Relaxed point defects in HfCoSi (Pnma)

Each is one defect in a periodic cell, named by the atoms that it adds and removes. Nearby atoms may have rearranged, and its site needn't be the most stable one. Unless it was free, the lattice is the bulk crystal's, which may come from another functional.

One Hf vacancy (Co16Hf15Si16, net moment 10.1 μB), relaxed in r2SCAN:
47
Lattice="-6.351 0 7.0172 -6.351 0 -7.0172 6.351 -7.7196 0" pbc="T T T"
Si -1.752 -4.886 -6.25
Hf -3.176 -2.908 -4.91
Si -5.079 -0.897 -4.377
Co -1.01 -4.804 -3.978
Co -7.361 -0.985 -3.978
Co 0.989 -6.755 -3.072
Co -5.37 -2.874 -3.08
Si -1.343 -6.755 -2.762
Si -7.716 -2.903 -2.782
Si -1.365 -2.887 -2.782
Hf -3.22 -0.966 -2.195
Hf -3.182 -4.832 -2.141
Hf -9.533 -0.958 -2.141
Hf -6.359 -4.819 -1.355
Hf -0.017 -4.819 -1.386
Hf -6.368 -0.97 -1.386
Si 1.794 -6.755 -0.78
Si -4.532 -2.872 -0.76
Si -4.538 -6.755 -0.651
Co -2.217 -6.755 -0.483
Co 4.083 -6.755 -0.499
Co -8.536 -2.922 -0.465
Co -2.185 -2.868 -0.465
Co -4.081 -4.793 0.42
Co 2.236 -4.843 0.448
Co -10.432 -0.997 0.42
Co -4.115 -0.947 0.448
Si -1.791 -4.827 0.74
Si -8.142 -0.962 0.74
Si -1.752 -0.904 0.767
Hf -6.333 -2.862 1.348
Hf 0.018 -2.928 1.348
Hf 0.036 -6.755 1.365
Hf -3.207 -6.755 2.092
Hf 3.252 -6.755 2.141
Hf -3.176 -2.882 2.107
Si -5.079 -4.893 2.64
Si 1.379 -4.844 2.767
Si -4.972 -0.946 2.767
Co -0.962 -4.837 3.049
Co -7.313 -0.953 3.049
Co -5.37 -2.915 3.937
Co 0.946 -6.755 4.024
Si -1.384 -6.755 4.254
Hf -3.22 -4.824 4.822
Hf -6.359 -0.971 5.662
Si -4.532 -2.917 6.257

One Co vacancy (Co15Hf16Si16, net moment 10.8 μB), relaxed in r2SCAN:
47
Lattice="-6.351 0 7.0172 -6.351 0 -7.0172 6.351 -7.7196 0" pbc="T T T"
Si -1.803 -4.816 -6.271
Hf -0.004 -6.755 -5.589
Hf -3.149 -2.877 -4.88
Si -4.976 -0.913 -4.232
Co -0.978 -4.802 -3.987
Co -7.329 -0.987 -3.987
Co -5.402 -2.861 -3.036
Si -1.364 -6.755 -2.828
Si -7.728 -2.892 -2.763
Si -1.377 -2.898 -2.763
Hf -3.205 -4.827 -2.149
Hf -9.556 -0.963 -2.149
Hf -3.172 -0.991 -2.121
Hf -0.028 -4.867 -1.401
Hf -6.377 -4.834 -1.371
Hf -6.379 -0.923 -1.401
Si -4.567 -2.89 -0.755
Si -4.556 -6.755 -0.734
Si 1.818 -6.755 -0.647
Co -2.207 -6.755 -0.474
Co 4.139 -6.755 -0.47
Co -8.561 -2.891 -0.471
Co -2.21 -2.899 -0.471
Co -4.132 -4.815 0.439
Co -10.483 -0.975 0.439
Co 2.224 -4.799 0.479
Co -4.127 -0.991 0.479
Si -1.794 -4.826 0.738
Si -8.145 -0.964 0.738
Si -1.803 -0.973 0.747
Hf 0.004 -6.755 1.388
Hf -6.32 -2.908 1.374
Hf 0.031 -2.882 1.374
Hf -3.159 -6.755 2.129
Hf 3.182 -6.755 2.137
Hf -3.149 -2.913 2.137
Si -4.976 -4.876 2.785
Si 1.373 -4.807 2.768
Si -4.978 -0.983 2.768
Co -0.945 -4.821 3.041
Co -7.296 -0.969 3.041
Co 0.953 -6.755 3.964
Co -5.402 -2.929 3.981
Si -1.393 -6.755 4.243
Hf -3.172 -4.799 4.897
Hf -6.377 -0.956 5.646
Si -4.567 -2.9 6.262

One Si vacancy (Co16Hf16Si15, net moment 10 μB), relaxed in r2SCAN:
47
Lattice="-6.351 0 7.0172 -6.351 0 -7.0172 6.351 -7.7196 0" pbc="T T T"
Si -1.836 -4.82 -6.281
Hf -0.01 -6.755 -5.66
Hf -3.163 -2.899 -4.877
Si -4.991 -0.978 -4.247
Co -0.993 -4.802 -3.973
Co -7.344 -0.988 -3.973
Co 0.886 -6.755 -3.169
Co -5.42 -2.901 -3.048
Si -1.381 -6.755 -2.771
Si -7.758 -2.921 -2.739
Si -1.407 -2.868 -2.739
Hf -3.203 -4.822 -2.14
Hf -9.554 -0.968 -2.14
Hf -3.234 -0.842 -2.041
Hf 0.015 -4.86 -1.405
Hf -6.378 -4.822 -1.354
Hf -6.336 -0.93 -1.405
Si -4.546 -2.879 -0.752
Si -4.543 -6.755 -0.744
Co -2.192 -6.755 -0.473
Co 4.186 -6.755 -0.464
Co -8.573 -2.885 -0.465
Co -2.222 -2.905 -0.465
Co 2.14 -4.857 0.469
Co -4.135 -4.817 0.458
Co -10.486 -0.972 0.458
Co -4.211 -0.933 0.469
Si -1.795 -4.834 0.742
Si -8.146 -0.956 0.742
Si -1.836 -0.969 0.736
Hf 0.091 -6.755 1.294
Hf -6.338 -2.886 1.353
Hf 0.013 -2.904 1.353
Hf 3.182 -6.755 2.119
Hf -3.163 -2.891 2.14
Hf -3.16 -6.755 2.157
Si -4.991 -4.811 2.77
Si 1.346 -4.833 2.774
Si -5.005 -0.957 2.774
Co -0.984 -4.837 3.052
Co -7.335 -0.952 3.052
Co 0.945 -6.755 3.97
Co -5.42 -2.889 3.97
Si -1.36 -6.755 4.258
Hf -3.234 -4.948 4.977
Hf -6.378 -0.968 5.663
Si -4.546 -2.911 6.265
